Relaxed structures from a DFT study of RhCl(PF3)2 adsorbed on Rh(111)

They can include metastable forms and reference structures, such as a clean host or a free molecule. Learned potentials proposed many of the starting structures, and made any amorphous part.

A slab (ClF6P2Rh101), relaxed in rev-vdW-DF2 with the first 50 atoms held:
110
Lattice="13.4753 0 0 -6.7377 11.67 0 0 0 25" pbc="T T F"
Rh 0 1.556 6
Rh 2.695 1.556 6
Rh 5.39 1.556 6
Rh 8.085 1.556 6
Rh 10.78 1.556 6
Rh -1.347 3.89 6
Rh 1.348 3.89 6
Rh 4.043 3.89 6
Rh 6.738 3.89 6
Rh 9.433 3.89 6
Rh -2.695 6.224 6
Rh 0 6.224 6
Rh 2.695 6.224 6
Rh 5.39 6.224 6
Rh 8.085 6.224 6
Rh -4.043 8.558 6
Rh -1.347 8.558 6
Rh 1.348 8.558 6
Rh 4.043 8.558 6
Rh 6.738 8.558 6
Rh -5.39 10.892 6
Rh -2.695 10.892 6
Rh 0 10.892 6
Rh 2.695 10.892 6
Rh 5.39 10.892 6
Rh 1.348 0.778 8.2
Rh 4.043 0.778 8.2
Rh 6.738 0.778 8.2
Rh 9.433 0.778 8.2
Rh 12.128 0.778 8.2
Rh 0 3.112 8.2
Rh 2.695 3.112 8.2
Rh 5.39 3.112 8.2
Rh 8.085 3.112 8.2
Rh 10.78 3.112 8.2
Rh -1.347 5.446 8.2
Rh 1.348 5.446 8.2
Rh 4.043 5.446 8.2
Rh 6.738 5.446 8.2
Rh 9.433 5.446 8.2
Rh -2.695 7.78 8.2
Rh 0 7.78 8.2
Rh 2.695 7.78 8.2
Rh 5.39 7.78 8.2
Rh 8.085 7.78 8.2
Rh -4.043 10.114 8.2
Rh -1.347 10.114 8.2
Rh 1.348 10.114 8.2
Rh 4.043 10.114 8.2
Rh 6.738 10.114 8.2
Rh -1.347 2.333 10.36
Rh 1.35 2.333 10.358
Rh 4.048 2.329 10.361
Rh 6.74 2.331 10.362
Rh 9.431 2.33 10.362
Rh -2.695 4.668 10.358
Rh 0.002 4.668 10.36
Rh 2.697 4.673 10.361
Rh 5.39 4.671 10.362
Rh 8.084 4.668 10.359
Rh -4.043 7.003 10.359
Rh -1.345 7.006 10.362
Rh 1.353 6.998 10.357
Rh 4.038 7.012 10.374
Rh 6.735 7.004 10.363
Rh -2.691 9.336 10.362
Rh 0.003 9.345 10.375
Rh 2.693 9.337 10.357
Rh 5.379 9.335 10.374
Rh 8.083 9.335 10.362
Rh -4.036 11.668 10.361
Rh -1.329 11.659 10.39
Rh 1.341 11.663 10.375
Rh 4.048 11.667 10.357
Rh 6.734 11.666 10.361
Rh 0.008 1.56 12.53
Rh 2.696 1.555 12.528
Rh 5.386 1.57 12.531
Rh 8.094 1.573 12.532
Rh 10.791 1.563 12.532
Rh -1.345 3.889 12.529
Rh 1.348 3.882 12.53
Rh 4.046 3.883 12.529
Rh 6.74 3.896 12.532
Rh 9.436 3.896 12.529
Rh -2.698 6.218 12.529
Rh -0.001 6.211 12.532
Rh 2.697 6.206 12.532
Rh 5.391 6.226 12.532
Rh 8.088 6.223 12.529
Rh -1.358 8.542 12.532
Rh 1.321 8.516 12.527
Rh -4.047 8.553 12.532
Rh 6.737 8.557 12.532
Rh -5.382 10.893 12.529
Rh -2.709 10.889 12.531
Rh 2.718 10.937 12.526
Rh 5.407 10.899 12.532
Rh 4.051 8.553 12.593
Rh -0.001 10.893 12.624
Rh 2.547 9.424 14.62
Cl 0.385 10.668 14.931
F 3.002 6.309 15.598
F 5.469 10.601 15.592
P 2.219 7.659 15.873
P 3.908 10.599 15.868
F 10.438 0.493 15.955
F 0.763 7.052 15.965
F 2.512 7.742 17.421
F 3.985 10.309 17.417

A slab (ClF6P2Rh101), relaxed in rev-vdW-DF2 with the first 50 atoms held:
110
Lattice="13.4753 0 0 -6.7377 11.67 0 0 0 25" pbc="T T F"
Rh 0 1.556 6
Rh 2.695 1.556 6
Rh 5.39 1.556 6
Rh 8.085 1.556 6
Rh 10.78 1.556 6
Rh -1.347 3.89 6
Rh 1.348 3.89 6
Rh 4.043 3.89 6
Rh 6.738 3.89 6
Rh 9.433 3.89 6
Rh -2.695 6.224 6
Rh 0 6.224 6
Rh 2.695 6.224 6
Rh 5.39 6.224 6
Rh 8.085 6.224 6
Rh -4.043 8.558 6
Rh -1.347 8.558 6
Rh 1.348 8.558 6
Rh 4.043 8.558 6
Rh 6.738 8.558 6
Rh -5.39 10.892 6
Rh -2.695 10.892 6
Rh 0 10.892 6
Rh 2.695 10.892 6
Rh 5.39 10.892 6
Rh 1.348 0.778 8.2
Rh 4.043 0.778 8.2
Rh 6.738 0.778 8.2
Rh 9.433 0.778 8.2
Rh 12.128 0.778 8.2
Rh 0 3.112 8.2
Rh 2.695 3.112 8.2
Rh 5.39 3.112 8.2
Rh 8.085 3.112 8.2
Rh 10.78 3.112 8.2
Rh -1.347 5.446 8.2
Rh 1.348 5.446 8.2
Rh 4.043 5.446 8.2
Rh 6.738 5.446 8.2
Rh 9.433 5.446 8.2
Rh -2.695 7.78 8.2
Rh 0 7.78 8.2
Rh 2.695 7.78 8.2
Rh 5.39 7.78 8.2
Rh 8.085 7.78 8.2
Rh -4.043 10.114 8.2
Rh -1.347 10.114 8.2
Rh 1.348 10.114 8.2
Rh 4.043 10.114 8.2
Rh 6.738 10.114 8.2
Rh 0.004 4.675 10.35
Rh 8.078 4.673 10.349
Rh -0.001 0.003 10.36
Rh 2.695 -0.001 10.358
Rh 5.391 0 10.36
Rh 8.087 0.004 10.361
Rh 10.78 0.003 10.362
Rh 1.346 2.334 10.359
Rh 4.044 2.334 10.36
Rh 6.742 2.334 10.363
Rh 9.435 2.338 10.369
Rh -1.351 2.351 10.391
Rh 2.694 4.668 10.358
Rh 5.394 4.668 10.361
Rh 10.777 4.663 10.372
Rh -4.026 6.989 10.391
Rh -1.348 6.998 10.365
Rh 1.331 6.993 10.387
Rh 4.042 7.001 10.358
Rh 6.743 6.999 10.361
Rh -5.388 9.333 10.358
Rh -2.694 9.334 10.36
Rh 0 9.335 10.359
Rh 2.696 9.336 10.358
Rh 5.391 9.337 10.359
Rh 0.021 1.535 12.537
Rh 8.076 1.543 12.54
Rh 2.703 1.552 12.528
Rh 5.39 1.555 12.527
Rh 1.375 3.877 12.521
Rh 4.052 3.887 12.53
Rh 6.742 3.89 12.526
Rh 2.712 6.223 12.531
Rh 5.392 6.225 12.531
Rh 8.078 6.216 12.529
Rh -4.049 8.57 12.53
Rh -1.339 8.594 12.529
Rh 1.357 8.566 12.531
Rh 4.05 8.554 12.529
Rh 6.738 8.557 12.529
Rh -5.386 10.885 12.529
Rh -2.694 10.896 12.529
Rh 0.006 10.892 12.53
Rh 2.701 10.884 12.528
Rh 5.392 10.881 12.529
Rh 10.776 1.522 12.555
Rh -1.33 3.839 12.562
Rh 9.412 3.878 12.573
Rh 0.039 6.236 12.561
Rh -2.728 6.262 12.568
Cl -1.461 5.484 14.487
Rh 10.748 3.077 14.683
F 7.998 1.608 15.606
F 0.165 1.868 15.697
P 8.953 2.844 15.867
F 7.849 3.974 15.893
P 12.083 1.939 15.981
F 11.815 0.393 16.142
F 9.086 2.652 17.43
F -1.301 2.299 17.516

A slab (ClF6P2Rh101), relaxed in rev-vdW-DF2 with the first 50 atoms held:
110
Lattice="13.4753 0 0 -6.7377 11.67 0 0 0 25" pbc="T T F"
Rh 0 1.556 6
Rh 2.695 1.556 6
Rh 5.39 1.556 6
Rh 8.085 1.556 6
Rh 10.78 1.556 6
Rh -1.347 3.89 6
Rh 1.348 3.89 6
Rh 4.043 3.89 6
Rh 6.738 3.89 6
Rh 9.433 3.89 6
Rh -2.695 6.224 6
Rh 0 6.224 6
Rh 2.695 6.224 6
Rh 5.39 6.224 6
Rh 8.085 6.224 6
Rh -4.043 8.558 6
Rh -1.347 8.558 6
Rh 1.348 8.558 6
Rh 4.043 8.558 6
Rh 6.738 8.558 6
Rh -5.39 10.892 6
Rh -2.695 10.892 6
Rh 0 10.892 6
Rh 2.695 10.892 6
Rh 5.39 10.892 6
Rh 1.348 0.778 8.2
Rh 4.043 0.778 8.2
Rh 6.738 0.778 8.2
Rh 9.433 0.778 8.2
Rh 12.128 0.778 8.2
Rh 0 3.112 8.2
Rh 2.695 3.112 8.2
Rh 5.39 3.112 8.2
Rh 8.085 3.112 8.2
Rh 10.78 3.112 8.2
Rh -1.347 5.446 8.2
Rh 1.348 5.446 8.2
Rh 4.043 5.446 8.2
Rh 6.738 5.446 8.2
Rh 9.433 5.446 8.2
Rh -2.695 7.78 8.2
Rh 0 7.78 8.2
Rh 2.695 7.78 8.2
Rh 5.39 7.78 8.2
Rh 8.085 7.78 8.2
Rh -4.043 10.114 8.2
Rh -1.347 10.114 8.2
Rh 1.348 10.114 8.2
Rh 4.043 10.114 8.2
Rh 6.738 10.114 8.2
Rh 5.4 4.671 10.345
Rh 0.001 0.009 10.359
Rh 2.693 0.013 10.363
Rh 5.388 0.022 10.387
Rh 8.082 0.003 10.36
Rh 10.779 0.002 10.357
Rh -1.345 2.337 10.36
Rh 4.046 2.341 10.364
Rh 6.729 2.333 10.376
Rh 9.429 2.335 10.359
Rh 1.348 2.351 10.38
Rh -2.69 4.67 10.361
Rh 0.016 4.657 10.392
Rh 2.694 4.664 10.38
Rh 8.081 4.666 10.361
Rh -4.042 7.003 10.355
Rh -1.341 6.998 10.366
Rh 1.345 6.999 10.362
Rh 4.039 6.998 10.356
Rh 6.735 7.001 10.359
Rh -5.391 9.34 10.355
Rh -2.696 9.348 10.355
Rh -0.003 9.342 10.358
Rh 2.693 9.337 10.355
Rh 5.39 9.338 10.359
Rh -0.028 1.547 12.535
Rh 2.667 1.511 12.509
Rh 8.098 1.556 12.526
Rh 10.774 1.553 12.53
Rh -1.373 3.88 12.532
Rh 4.04 3.921 12.536
Rh 6.738 3.909 12.528
Rh 9.432 3.895 12.529
Rh -2.706 6.229 12.524
Rh 5.387 6.226 12.526
Rh 8.086 6.23 12.528
Rh -0.013 6.251 12.529
Rh 2.708 6.261 12.533
Rh -4.045 8.552 12.526
Rh -1.355 8.566 12.524
Rh 1.349 8.573 12.527
Rh 4.045 8.564 12.526
Rh 6.735 8.557 12.527
Rh -5.401 10.875 12.522
Rh -2.711 10.878 12.525
Rh 0.005 10.882 12.527
Rh 2.698 10.892 12.527
Rh 5.386 10.888 12.527
Rh 5.404 1.559 12.618
Rh 1.337 3.907 12.803
Rh 2.981 2.784 14.672
Cl 5.229 1.97 14.95
P 1.222 4.434 14.956
F 0.292 5.79 14.997
F 0.575 0.835 15.735
P 2.062 1.301 15.98
F 0.26 3.696 15.982
F 2.269 5.116 15.962
F -4.002 11.547 16.016
F 1.964 1.545 17.535

A slab (ClF6P2Rh101), relaxed in rev-vdW-DF2 with the first 50 atoms held:
110
Lattice="13.4753 0 0 -6.7377 11.67 0 0 0 25" pbc="T T F"
Rh 0 1.556 6
Rh 2.695 1.556 6
Rh 5.39 1.556 6
Rh 8.085 1.556 6
Rh 10.78 1.556 6
Rh -1.347 3.89 6
Rh 1.348 3.89 6
Rh 4.043 3.89 6
Rh 6.738 3.89 6
Rh 9.433 3.89 6
Rh -2.695 6.224 6
Rh 0 6.224 6
Rh 2.695 6.224 6
Rh 5.39 6.224 6
Rh 8.085 6.224 6
Rh -4.043 8.558 6
Rh -1.347 8.558 6
Rh 1.348 8.558 6
Rh 4.043 8.558 6
Rh 6.738 8.558 6
Rh -5.39 10.892 6
Rh -2.695 10.892 6
Rh 0 10.892 6
Rh 2.695 10.892 6
Rh 5.39 10.892 6
Rh 1.348 0.778 8.2
Rh 4.043 0.778 8.2
Rh 6.738 0.778 8.2
Rh 9.433 0.778 8.2
Rh 12.128 0.778 8.2
Rh 0 3.112 8.2
Rh 2.695 3.112 8.2
Rh 5.39 3.112 8.2
Rh 8.085 3.112 8.2
Rh 10.78 3.112 8.2
Rh -1.347 5.446 8.2
Rh 1.348 5.446 8.2
Rh 4.043 5.446 8.2
Rh 6.738 5.446 8.2
Rh 9.433 5.446 8.2
Rh -2.695 7.78 8.2
Rh 0 7.78 8.2
Rh 2.695 7.78 8.2
Rh 5.39 7.78 8.2
Rh 8.085 7.78 8.2
Rh -4.043 10.114 8.2
Rh -1.347 10.114 8.2
Rh 1.348 10.114 8.2
Rh 4.043 10.114 8.2
Rh 6.738 10.114 8.2
Rh -1.341 2.34 10.349
Rh 2.694 0 10.359
Rh 5.391 -0.001 10.36
Rh 8.088 0.018 10.392
Rh 10.778 0.003 10.368
Rh 13.471 0 10.363
Rh 1.343 2.333 10.36
Rh 4.043 2.335 10.359
Rh 6.733 2.339 10.35
Rh 9.436 2.33 10.371
Rh -0.005 4.665 10.36
Rh 2.696 4.667 10.359
Rh 5.406 4.658 10.387
Rh 8.086 4.664 10.366
Rh 10.763 4.655 10.39
Rh -1.35 6.999 10.357
Rh 1.347 7.003 10.358
Rh 4.043 7.002 10.359
Rh 6.737 7.001 10.359
Rh 9.431 7.001 10.36
Rh -5.391 9.336 10.359
Rh -2.696 9.335 10.358
Rh 0.001 9.339 10.36
Rh 2.694 9.338 10.362
Rh 5.388 9.339 10.361
Rh 5.364 1.539 12.521
Rh -0.002 1.556 12.527
Rh 2.689 1.554 12.53
Rh -1.335 3.885 12.53
Rh 1.349 3.89 12.531
Rh 4.031 3.888 12.532
Rh -2.684 6.237 12.53
Rh 0.005 6.223 12.53
Rh 2.693 6.219 12.528
Rh 5.386 6.231 12.531
Rh 8.082 6.259 12.529
Rh -1.347 8.55 12.529
Rh 1.348 8.546 12.529
Rh -4.039 8.561 12.53
Rh 4.04 8.551 12.527
Rh 6.737 8.558 12.529
Rh -5.386 10.891 12.527
Rh -2.7 10.887 12.529
Rh -0.019 10.869 12.54
Rh 5.402 10.883 12.536
Rh 8.071 1.503 12.562
Rh 10.801 1.544 12.57
Rh 6.704 3.901 12.565
Rh 9.472 3.928 12.565
Rh 2.704 10.858 12.555
Cl 8.181 3.162 14.483
Rh 9.461 0.747 14.681
F 5.461 10.922 15.6
F -0.173 11.219 15.694
P 11.257 0.497 15.863
F 12.37 1.617 15.888
P 1.384 11.287 15.981
F 1.647 9.74 16.143
F 11.123 0.306 17.426
F 1.291 11.649 17.516
